Relaxed structures from a DFT study of these cases:
- an O vacancy with 2 N in place of 2 O beside it near the interface of amorphous Al2O3 on amorphous InGaZnO4
- an O vacancy near the interface of amorphous Al2O3 on amorphous InGaZnO4

They can include metastable forms and reference structures, such as a clean host or a free molecule. Learned potentials proposed many of the starting structures, and made any amorphous part.

A periodic cell (Al52Ga20In20N2O155Zn20, charge +1, net moment 1 μB), relaxed in r2SCAN:
269
Lattice="11 0 0 0 11 0 0 0 25.6374" pbc="T T T"
Ga 8.46 3.615 0.041
In 2.329 3.543 0.162
O 9.753 4.954 0.164
O 0.35 10.036 0.192
O 7.52 9.326 0.343
N 5.473 6.874 0.475
Zn 6.885 0.143 0.651
Zn 3.622 0.601 0.679
In 3.601 7.79 1.001
O 5.751 3.253 1.144
Ga 6.095 5.183 1.142
In 0.203 6.15 1.141
O 1.475 7.838 1.097
In 9.44 9.082 1.113
O 3.373 9.888 1.542
O 3.1 2.251 1.616
Zn 10.79 3.035 1.598
O 0.287 1.093 1.691
O 8.877 2.885 1.684
Zn 1.488 9.822 1.804
O 5.721 0.326 2.218
O 0.975 4.442 2.17
O 9.736 7.369 2.516
O 8.854 10.543 2.531
Ga 5.874 2.117 2.555
N 6.611 5.568 2.91
O 4.354 7.738 2.98
Ga 10.409 0.352 3.119
Zn 8.516 5.937 3.336
Ga 2.909 2.053 3.421
O 0.435 9.733 3.449
In 4.364 9.915 3.456
Zn 8.813 2.901 3.613
O 1.226 6.722 3.585
O 7.193 1.964 3.828
O 4.67 2.658 3.885
Ga 1.447 4.869 3.925
Ga 10.882 7.93 3.919
O 2.913 0.34 4.031
Zn 5.227 4.67 4.04
Zn 3.034 7.096 4.271
In 6.124 7.311 4.255
O 6.157 9.375 4.333
In 7.548 10.888 4.296
O 1.708 3.004 4.374
O 9.471 4.511 4.377
O 10.102 1.471 4.532
O 3.344 5.153 4.45
Zn 1.673 10.151 4.994
O 3.079 8.837 5.089
O 8 6.876 5.156
Ga 5.725 2.333 5.535
Zn 0.099 2.987 5.603
O 6.28 4.109 5.625
O 10.747 8.061 5.702
O 8.898 10.103 5.688
O 0.945 4.939 5.821
O 6.614 0.826 6
In 8.377 4.926 6.105
O 5.095 6.802 6.072
In 2.828 4.001 6.291
O 4.116 2.263 6.544
Zn 0.388 6.518 6.738
In 8.805 8.226 6.702
O 0.949 10.724 6.705
In 9.888 0.565 6.763
In 3.966 8.289 6.939
O 9.676 2.699 7.03
Zn 2.714 0.901 7.092
O 1.461 2.54 7.131
O 4.198 10.377 7.331
Zn 5.667 5.392 7.387
O 9.543 6.234 7.444
O 1.851 7.656 7.577
O 7.065 8.787 7.823
In 6.422 10.811 7.772
O 7.44 4.489 7.912
Ga 0.894 9.251 7.859
O 3.997 4.483 7.957
O 8.454 0.435 8.355
Ga 4.374 2.711 8.509
O 10.179 8.911 8.451
O 6.042 1.895 8.613
In 8.056 2.583 8.562
In 0.263 3.095 8.76
O 3.304 1.176 9.077
Zn 8.619 5.538 9.087
O 4.214 8.313 9.069
Ga 3.874 10.204 9.225
O 10.932 1.065 9.274
O 5.889 6.116 9.278
O 1.961 9.751 9.341
Zn 2.274 7.568 9.566
O 9.492 3.831 9.669
In 6.319 8.137 9.668
O 5.662 10.423 9.887
Zn 1.611 0.547 10.002
O 1.685 3.913 10.011
Ga 10.006 7.94 10.053
O 8.331 7.096 10.226
In 9.385 0.21 10.366
O 4.521 3.406 10.36
Ga 4.695 5.273 10.356
O 0.491 6.936 10.366
Zn 5.997 1.384 10.546
O 7.931 1.726 10.642
O 3.188 6.375 10.776
Ga 2.865 3.003 11.179
O 9.756 9.373 11.24
O 2.14 1.386 11.618
In 1.204 5.335 11.604
In 9.163 3.017 11.712
O 3.4 9.344 11.793
O 5.421 5.911 12.032
Zn 7.507 6.356 11.971
Ga 4.217 7.497 11.967
O 5.909 8.453 11.962
O 5.173 1.229 12.252
O 10.986 3.648 12.29
Zn 5.039 10.32 12.29
O 10.086 1.001 12.385
O 8.118 4.637 12.441
O 2.813 4.187 12.562
Ga 0.869 1.245 12.913
Ga 9.798 8.946 13.042
O 8.303 7.785 13.225
Ga 2.28 9.125 13.269
Zn 4.349 4.859 13.422
O 0.532 8.28 13.382
O 3.231 7.36 13.489
O 0.558 5.612 13.628
Ga 5.952 2.009 13.677
O 7.822 2.187 13.733
Ga 6.681 8.455 13.776
O 1.475 10.75 13.829
O 5.878 3.813 14.01
O 6.255 10.211 14.049
Al 0.037 3.993 14.086
Al 7.725 4.088 14.069
O 0.719 2.343 14.35
O 9.501 10.009 14.513
Al 0.632 6.995 14.617
In 9.325 1.119 14.785
O 9.395 3.821 14.858
O 7.432 5.6 15.046
O 3.057 9.245 15.081
O 5.711 7.62 15.216
O 4.101 5.694 15.317
Al 3.61 7.519 15.299
O 5.331 1.458 15.372
O 10.183 7.268 15.567
Al 1.87 10.449 15.577
O 1.948 6.774 15.727
Al 6.188 10.935 15.66
O 3.026 3.374 15.762
Al 5.793 5.714 15.827
O 0.652 4.247 15.989
Al 2.428 5.037 16.039
Al 8.634 6.508 16.027
Al 9.791 9.012 15.977
Al 1.348 2.498 16.064
O 7.836 0.314 16.216
O 2.184 0.981 16.288
O 8.162 8.274 16.317
Al 4.565 2.765 16.376
O 0.41 9.696 16.361
O 10.481 1.886 16.53
Al 9.766 3.585 16.682
O 5.702 4.118 16.775
O 5.512 9.765 16.782
Al 6.492 8.233 16.916
O 8.038 2.829 17.229
O 8.913 5.172 17.19
O 3.936 7.675 17.252
O 6.632 6.401 17.37
Al 7.249 4.349 17.611
O 2.689 10.169 17.712
Al 7.881 1.168 17.769
O 2.486 5.203 17.815
Al 4.153 9.323 17.811
O 4.236 1.923 17.882
O 1.508 2.593 18.045
Al 2.583 1.043 18.124
Al 0.946 9.597 18.077
Al 2.703 6.877 18.282
O 10.291 3.537 18.512
O 1.349 7.95 18.538
O 6.456 0.551 18.634
Al 10.855 1.811 18.649
O 10.183 9.112 18.61
Al 1.154 4.308 18.663
O 6.745 8.516 18.693
O 0.836 0.231 18.838
O 9.288 0.848 18.78
O 0.116 5.749 18.927
Al 7.205 6.812 19.132
Al 9.45 5.064 19.233
O 7.46 4.725 19.332
O 8.934 6.837 19.34
Al 10.688 7.451 19.292
Al 5.049 1.509 19.417
O 4.544 9.35 19.597
Al 9.47 10.333 19.667
Al 6.372 9.979 19.759
O 3.304 0.878 19.874
O 3.474 6.742 19.878
O 1.895 4.252 20.345
O 5.953 6.402 20.327
O 5.876 2.815 20.398
O 0.445 1.96 20.478
O 7.974 10.176 20.497
Al 0.969 0.234 20.727
Al 6.112 4.634 20.731
Al 4.843 7.779 20.672
O 2.039 9.758 20.844
O 5.525 0.336 20.858
Al 3.729 10.449 20.93
O 9.742 4.723 20.995
Al 2.96 5.506 21.018
O 0.085 7.469 21.02
O 10.425 10.425 21.101
O 6.195 8.776 21.446
Al 1.296 3.047 21.528
O 4.393 4.641 21.642
Al 6.489 1.635 21.712
Al 1.643 8.178 21.759
Al 0.114 5.765 21.851
O 8.187 2.14 21.991
O 3.651 8.253 21.961
O 1.885 6.342 22.118
Al 7.601 9.586 22.113
Al 8.746 3.871 22.16
O 7.182 4.777 22.235
O 2.737 2.471 22.476
O 1.027 0.466 22.554
O 0.537 4.08 22.689
O 3.864 10.912 22.766
Al 4.167 3.407 22.888
Al 10.605 10.249 22.866
O 7.017 0.084 23.018
O 9.056 9.054 22.989
O 5.63 2.416 23.087
Al 2.495 0.892 23.296
O 10.116 6.007 23.306
O 0.741 8.867 23.258
Al 4.175 7.914 23.582
Al 8.583 1.556 23.687
Al 6.687 5.694 23.677
O 5.147 6.474 23.666
Al 5.362 10.796 23.715
O 9.225 3.371 23.844
Al 9.384 7.488 23.82
O 9.954 0.499 24.126
O 7.681 7.089 24.208
O 5.407 9.099 24.245
Al 10.837 4.419 24.333
O 4.114 3.537 24.664
O 2.846 8.182 24.675
O 2.155 0.86 24.993
Al 5.742 2.633 24.989
Al 1.068 8.5 24.992
O 7.525 1.883 25.13
O 6.857 4.526 25.053
O 5.205 0.816 25.164
O 1.312 5.232 25.152
Al 6.562 8.103 25.161
O 0.368 2.737 25.287
O 10.307 7.778 25.312
Al 0.372 0.88 25.445

A periodic cell (Al52Ga20In20N2O155Zn20), relaxed in r2SCAN:
269
Lattice="11 0 0 0 11 0 0 0 25.6374" pbc="T T T"
In 2.295 3.462 0.072
O 9.713 5.077 0.052
N 5.35 6.842 0.149
O 0.393 10.056 0.194
O 7.498 9.308 0.352
Zn 6.844 0.102 0.689
Zn 3.577 0.607 0.662
In 3.65 7.772 0.947
Ga 5.948 5.306 1.042
O 5.681 3.302 1.115
In 0.2 6.152 1.121
O 1.497 7.808 1.061
In 9.409 9.033 1.103
O 3.359 9.895 1.521
O 0.049 1.17 1.631
O 3.03 2.243 1.625
Zn 10.666 3.102 1.565
O 8.759 3.523 1.837
Zn 1.484 9.699 1.812
O 0.869 4.457 2.21
O 5.738 0.32 2.303
Ga 5.831 2.161 2.516
O 9.674 7.299 2.463
O 8.77 10.54 2.456
N 6.51 5.583 2.834
Zn 8.463 5.456 2.971
O 4.302 7.732 2.963
Ga 10.344 0.291 3.061
Ga 2.841 2.06 3.432
O 0.351 9.694 3.402
In 4.265 9.894 3.467
O 1.16 6.741 3.607
O 7.194 1.982 3.74
Zn 8.851 2.823 3.696
O 4.623 2.643 3.871
Ga 1.395 4.889 3.933
Ga 10.739 7.869 3.909
O 2.799 0.333 4.012
Zn 5.166 4.676 3.979
Zn 2.988 7.099 4.242
In 6.133 7.29 4.184
In 7.381 10.878 4.156
O 1.67 3.03 4.416
O 9.47 4.487 4.423
O 3.299 5.158 4.437
O 6.034 9.351 4.388
O 10.126 1.447 4.467
Zn 1.564 10.126 4.987
O 2.99 8.842 5.073
O 7.942 6.927 5.174
Ga 5.659 2.375 5.523
O 8.791 10.087 5.513
O 6.228 4.138 5.577
Zn 0.081 3.107 5.665
O 10.682 8.116 5.693
O 6.544 0.85 5.913
O 0.941 5.004 5.854
O 5.054 6.826 6.044
In 8.311 5.036 6.053
In 2.815 4.047 6.311
In 9.802 0.592 6.489
O 4.084 2.29 6.566
In 8.722 8.267 6.649
Zn 0.344 6.585 6.747
O 0.86 10.765 6.696
In 3.925 8.319 6.895
O 9.672 2.673 6.981
Zn 2.65 0.956 7.116
O 1.444 2.59 7.171
O 4.131 10.42 7.287
Zn 5.643 5.441 7.37
O 9.507 6.321 7.461
O 1.776 7.744 7.588
In 6.354 10.838 7.684
O 7.063 8.843 7.843
O 7.427 4.505 7.861
Ga 0.845 9.342 7.909
O 4.002 4.509 7.962
O 8.435 0.452 8.127
In 8.069 2.588 8.496
Ga 4.384 2.736 8.531
O 6.06 1.905 8.607
O 10.127 9.063 8.577
In 0.266 3.068 8.835
O 4.192 8.357 9.021
O 3.293 1.202 9.108
Zn 8.598 5.529 9.071
Ga 3.861 10.253 9.187
O 5.888 6.149 9.265
O 1.953 9.798 9.366
O 10.956 1.101 9.491
O 9.445 3.792 9.638
Zn 2.291 7.619 9.555
In 6.292 8.168 9.676
O 5.663 10.437 9.809
O 1.749 3.907 9.997
In 9.345 10.94 9.969
Ga 10.007 7.91 10.1
Zn 1.634 0.532 10.17
O 8.337 7.083 10.23
O 0.516 6.941 10.341
O 4.561 3.431 10.356
Ga 4.717 5.297 10.375
Zn 6.082 1.31 10.54
O 8.044 1.505 10.573
O 3.219 6.433 10.762
Ga 2.914 3.002 11.194
O 9.795 9.384 11.266
In 1.272 5.361 11.569
O 2.19 1.413 11.737
In 9.175 2.83 11.714
O 5.9 8.508 11.927
O 3.382 9.376 11.851
O 5.459 5.947 12.028
Zn 7.544 6.282 11.97
Ga 4.232 7.533 11.984
O 10.961 3.704 12.13
O 5.214 1.256 12.234
O 8.136 4.532 12.38
Zn 5.001 10.355 12.374
O 2.887 4.258 12.506
O 10.154 1.125 12.788
Ga 0.978 1.288 13.113
Ga 9.816 8.925 13.063
O 8.307 7.76 13.174
Ga 2.291 9.13 13.347
O 0.562 8.258 13.401
Zn 4.358 4.93 13.463
O 3.281 7.339 13.514
O 0.628 5.587 13.628
Ga 5.932 2.059 13.69
Ga 6.701 8.446 13.748
O 7.796 2.196 13.767
Al 0.018 3.986 13.879
O 5.888 3.861 14.008
Al 7.771 4.071 14.048
O 6.256 10.205 14.027
O 1.516 10.755 13.96
O 1.046 2.638 14.333
O 9.501 9.925 14.546
Al 0.669 6.958 14.637
In 9.301 1.052 14.793
O 9.495 3.86 14.807
O 7.477 5.582 15.019
O 3.107 9.223 15.108
O 5.755 7.615 15.194
Al 3.662 7.505 15.338
O 5.323 1.457 15.371
O 4.156 5.698 15.374
O 10.211 7.207 15.573
Al 6.184 10.929 15.641
O 1.991 6.758 15.733
Al 1.947 10.419 15.717
Al 5.856 5.666 15.843
O 3.08 3.415 15.883
Al 9.835 8.952 15.999
Al 1.404 2.538 16.11
Al 8.652 6.466 16.051
O 7.83 0.253 16.208
Al 2.498 5.07 16.16
O 2.23 1.008 16.317
O 8.204 8.234 16.327
O 10.551 1.875 16.384
Al 4.589 2.733 16.448
O 0.713 4.27 16.398
O 0.442 9.636 16.408
Al 9.857 3.562 16.657
O 5.521 9.755 16.749
O 5.761 4.071 16.795
Al 6.518 8.234 16.891
O 8.095 2.733 17.139
O 8.915 5.101 17.173
O 6.672 6.399 17.349
O 3.994 7.672 17.293
Al 7.32 4.219 17.61
O 2.692 10.134 17.653
Al 7.895 1.105 17.764
Al 4.196 9.335 17.833
O 4.26 1.867 17.936
O 2.612 5.248 17.928
O 1.525 2.542 18.13
Al 0.975 9.539 18.133
Al 2.593 1.018 18.176
Al 2.849 6.901 18.436
O 10.258 3.458 18.527
Al 1.128 4.326 18.5
O 1.419 7.902 18.603
O 10.213 9.05 18.638
O 6.481 0.517 18.655
O 9.331 0.784 18.736
Al 10.885 1.787 18.734
O 6.806 8.532 18.655
O 0.068 5.718 18.835
O 0.859 0.194 18.858
Al 7.216 6.847 19.088
Al 9.441 4.997 19.235
O 7.527 4.544 19.324
O 8.926 6.779 19.345
Al 10.699 7.387 19.281
Al 5.052 1.399 19.47
O 4.577 9.414 19.554
Al 9.472 10.287 19.665
Al 6.358 9.905 19.784
O 3.306 0.794 19.928
O 3.574 6.738 20.048
O 1.79 4.303 20.329
O 6.038 6.29 20.262
O 5.898 2.725 20.407
O 0.418 1.911 20.528
O 7.979 10.183 20.506
Al 0.975 0.195 20.746
Al 6.158 4.532 20.666
O 1.974 9.701 20.797
O 5.561 0.266 20.921
O 9.769 4.691 21
Al 2.951 5.439 21.039
O 0.11 7.398 21.002
Al 3.718 10.265 20.97
Al 4.999 7.484 21.105
O 10.412 10.406 21.106
O 6.289 8.709 21.424
Al 1.266 3.062 21.494
O 4.382 4.505 21.561
Al 6.534 1.575 21.708
Al 1.635 8.162 21.748
Al 0.151 5.736 21.837
O 8.209 2.128 22.001
O 3.676 8.495 21.956
Al 8.725 3.871 22.144
Al 7.626 9.594 22.125
O 7.156 4.743 22.208
O 1.944 6.356 22.157
O 2.694 2.445 22.43
O 1.019 0.398 22.581
O 0.568 4.081 22.705
Al 4.173 3.296 22.814
O 3.857 10.952 22.82
O 5.158 6.672 22.893
Al 10.589 10.225 22.867
O 9.063 9.047 23.003
O 7.067 0.089 23.065
O 5.636 2.319 23.094
O 0.719 8.837 23.239
Al 2.47 0.897 23.29
O 10.138 6.021 23.273
Al 6.55 5.77 23.554
Al 4.178 8.007 23.576
Al 8.579 1.579 23.715
Al 5.376 10.87 23.721
O 9.205 3.408 23.828
Al 9.355 7.464 23.808
O 9.939 0.501 24.136
O 7.622 7.093 24.148
O 5.43 9.151 24.224
Al 10.816 4.453 24.306
O 4.091 3.516 24.585
O 2.836 8.233 24.643
O 6.737 4.545 24.935
O 2.118 0.998 24.995
Al 5.744 2.684 24.983
Al 1.065 8.509 24.967
O 5.232 0.836 25.226
O 7.566 1.961 25.201
O 1.311 5.204 25.163
Al 6.531 8.104 25.166
O 0.266 2.772 25.295
O 10.298 7.8 25.289
Al 0.306 0.9 25.434
Ga 8.389 3.77 25.618

A periodic cell (Al52Ga20In20N2O155Zn20, charge -2), relaxed in r2SCAN:
269
Lattice="11 0 0 0 11 0 0 0 25.6374" pbc="T T T"
Ga 8.386 3.659 0.002
In 2.32 3.539 0.115
O 9.715 4.962 0.146
N 5.349 6.823 0.136
O 0.375 10.015 0.129
O 7.503 9.319 0.31
Zn 6.967 0.172 0.705
Zn 3.593 0.603 0.663
Ga 5.986 5.301 1.045
In 3.637 7.754 0.952
O 5.713 3.291 1.087
O 1.482 7.809 1.061
In 9.424 9.073 1.065
In 0.175 6.146 1.16
Zn 10.746 3.037 1.548
O 3.362 9.885 1.505
O 0.256 1.093 1.62
O 3.073 2.26 1.592
O 8.831 2.885 1.623
Zn 1.471 9.756 1.779
O 0.949 4.42 2.153
O 5.799 0.347 2.294
O 8.757 10.637 2.351
Ga 5.837 2.188 2.52
O 9.66 7.387 2.476
N 6.521 5.576 2.837
Ga 10.331 0.353 3.01
O 4.253 7.718 2.963
Zn 8.421 5.934 3.274
Ga 2.835 2.072 3.399
O 0.342 9.737 3.385
In 4.253 9.896 3.46
Zn 8.794 2.959 3.554
O 1.106 6.72 3.553
O 7.146 2.088 3.814
O 4.597 2.676 3.847
Ga 1.377 4.872 3.917
Ga 10.771 7.946 3.906
O 2.81 0.348 3.983
Zn 5.155 4.685 3.982
In 7.359 10.918 4.098
Zn 2.918 7.109 4.235
In 6.032 7.289 4.224
O 9.464 4.571 4.312
O 6.035 9.348 4.33
O 10.085 1.515 4.401
O 1.657 3.021 4.392
O 3.274 5.176 4.436
Zn 1.559 10.188 4.978
O 7.922 6.856 5.11
O 2.949 8.849 5.063
O 8.774 10.073 5.422
Ga 5.657 2.381 5.492
Zn 0.069 3.078 5.627
O 6.193 4.158 5.604
O 10.672 8.117 5.697
O 0.914 4.997 5.83
O 6.454 0.8 5.864
In 8.354 4.909 6.07
O 5.022 6.838 6.075
In 2.798 4.066 6.318
In 9.749 0.62 6.396
O 4.061 2.307 6.552
In 8.685 8.253 6.589
Zn 0.314 6.569 6.743
O 0.829 10.787 6.691
O 9.563 2.764 6.878
In 3.854 8.313 6.91
Zn 2.625 0.962 7.101
O 1.401 2.596 7.156
O 4.09 10.419 7.299
Zn 5.638 5.426 7.355
O 9.467 6.309 7.43
O 1.741 7.731 7.6
In 6.311 10.834 7.661
O 7.046 8.849 7.815
O 7.391 4.495 7.884
Ga 0.806 9.342 7.884
O 3.983 4.512 7.992
O 8.413 0.47 8.059
In 8.048 2.579 8.487
Ga 4.363 2.725 8.515
O 6.03 1.88 8.588
O 10.098 9.056 8.595
In 0.253 3.092 8.825
O 4.156 8.358 9.041
O 3.247 1.219 9.108
Zn 8.573 5.535 9.053
Ga 3.818 10.257 9.196
O 5.875 6.157 9.256
O 1.909 9.804 9.363
O 10.875 1.17 9.59
O 9.431 3.799 9.628
Zn 2.263 7.624 9.571
In 6.282 8.173 9.654
O 5.605 10.439 9.855
In 9.299 10.883 9.895
O 1.756 3.884 10.004
Zn 1.57 0.543 10.146
Ga 10 7.894 10.113
O 8.328 7.064 10.247
Ga 4.701 5.276 10.33
O 4.569 3.403 10.361
O 0.512 6.924 10.371
Zn 6.057 1.327 10.533
O 8.02 1.482 10.557
O 3.205 6.403 10.763
Ga 2.918 2.962 11.185
O 9.809 9.37 11.283
In 1.282 5.331 11.568
O 2.185 1.374 11.739
In 9.199 2.795 11.652
Zn 7.54 6.228 11.945
O 5.886 8.476 11.947
O 3.368 9.331 11.858
O 5.454 5.908 12.012
Ga 4.225 7.497 11.974
O 10.967 3.674 12.124
O 5.199 1.236 12.247
Zn 5.02 10.326 12.295
O 8.143 4.477 12.388
O 2.877 4.203 12.52
O 10.15 1.129 12.831
Ga 0.98 1.258 13.114
Ga 9.808 8.882 13.057
O 8.304 7.707 13.193
Ga 2.288 9.094 13.348
Zn 4.365 4.898 13.428
O 0.563 8.223 13.427
O 3.285 7.292 13.518
O 0.631 5.54 13.645
Ga 5.917 2.026 13.703
Ga 6.691 8.41 13.734
O 7.772 2.154 13.82
Al 0.012 3.939 13.865
O 5.879 3.833 14.031
Al 7.778 4.016 14.049
O 6.266 10.17 14.029
O 1.512 10.722 13.97
O 1.045 2.606 14.349
O 9.5 9.883 14.549
Al 0.673 6.915 14.643
In 9.298 1.013 14.796
O 9.504 3.82 14.82
O 7.484 5.524 15.03
O 3.095 9.176 15.119
O 5.754 7.563 15.196
Al 3.662 7.458 15.332
O 5.316 1.411 15.387
O 4.15 5.65 15.379
O 10.216 7.16 15.585
Al 6.191 10.886 15.636
O 1.991 6.714 15.746
Al 1.936 10.376 15.717
Al 5.853 5.602 15.824
O 3.076 3.367 15.9
Al 8.656 6.42 16.048
Al 9.831 8.905 15.989
Al 1.399 2.496 16.121
O 7.835 0.209 16.217
Al 2.504 5.027 16.164
O 2.22 0.962 16.327
O 8.205 8.182 16.336
O 10.551 1.835 16.408
O 0.717 4.228 16.435
O 0.433 9.594 16.417
Al 4.586 2.684 16.456
Al 9.857 3.523 16.664
O 5.522 9.71 16.742
O 5.753 4.021 16.805
Al 6.509 8.178 16.879
O 8.093 2.699 17.148
O 8.919 5.063 17.181
O 6.666 6.339 17.347
O 3.996 7.63 17.295
Al 7.317 4.19 17.609
O 2.687 10.088 17.66
Al 7.895 1.067 17.765
Al 4.196 9.295 17.824
O 4.251 1.818 17.942
O 2.616 5.206 17.934
O 1.525 2.496 18.142
Al 0.972 9.493 18.139
Al 2.586 0.972 18.183
Al 2.848 6.861 18.433
O 10.253 3.417 18.538
Al 1.123 4.286 18.492
O 6.479 0.474 18.642
O 1.414 7.855 18.604
O 6.794 8.48 18.645
O 9.327 0.746 18.743
Al 10.881 1.747 18.733
O 10.215 9.008 18.653
O 0.062 5.679 18.838
O 0.853 0.151 18.859
Al 7.209 6.799 19.083
Al 9.437 4.955 19.24
O 7.526 4.508 19.324
O 8.919 6.739 19.35
Al 10.694 7.344 19.289
Al 5.051 1.353 19.469
O 4.572 9.377 19.544
Al 9.474 10.249 19.67
Al 6.354 9.858 19.774
O 3.293 0.749 19.934
O 3.565 6.7 20.046
O 1.782 4.255 20.323
O 6.028 6.243 20.253
O 5.898 2.684 20.394
O 0.413 1.868 20.53
O 7.977 10.127 20.495
Al 0.982 0.153 20.745
Al 6.154 4.488 20.668
O 1.971 9.647 20.785
O 5.563 0.226 20.897
O 9.762 4.654 21.005
Al 2.938 5.396 21.027
O 0.099 7.351 21.01
Al 3.717 10.216 20.97
Al 4.995 7.43 21.113
O 10.413 10.372 21.109
O 6.285 8.66 21.407
Al 1.254 3.024 21.499
O 4.372 4.466 21.54
Al 6.525 1.531 21.707
Al 1.635 8.116 21.751
Al 0.136 5.695 21.861
O 8.2 2.103 21.989
O 3.673 8.444 21.958
Al 7.617 9.548 22.119
Al 8.722 3.846 22.162
O 7.152 4.714 22.207
O 1.937 6.309 22.152
O 2.688 2.408 22.421
O 1.039 0.345 22.569
O 0.561 4.051 22.708
Al 4.159 3.272 22.807
O 3.872 10.91 22.791
O 5.156 6.621 22.881
Al 10.597 10.186 22.872
O 7.048 0.046 23.027
O 9.061 9.011 22.995
O 5.614 2.293 23.067
O 0.714 8.784 23.229
Al 2.49 0.853 23.279
O 10.098 5.963 23.288
Al 6.551 5.737 23.57
Al 4.182 7.952 23.583
Al 8.589 1.542 23.689
Al 5.373 10.83 23.734
O 9.218 3.359 23.834
Al 9.345 7.43 23.813
O 9.952 0.479 24.109
O 7.612 7.076 24.14
O 5.426 9.111 24.204
Al 10.814 4.4 24.336
O 4.09 3.517 24.569
O 2.829 8.173 24.631
O 6.768 4.514 24.925
O 2.151 0.897 24.972
Al 5.732 2.646 24.963
Al 1.059 8.455 24.964
O 7.513 1.888 25.104
O 5.213 0.815 25.207
O 1.279 5.233 25.151
Al 6.532 8.095 25.173
O 0.352 2.739 25.25
O 10.288 7.745 25.287
Al 0.367 0.87 25.41
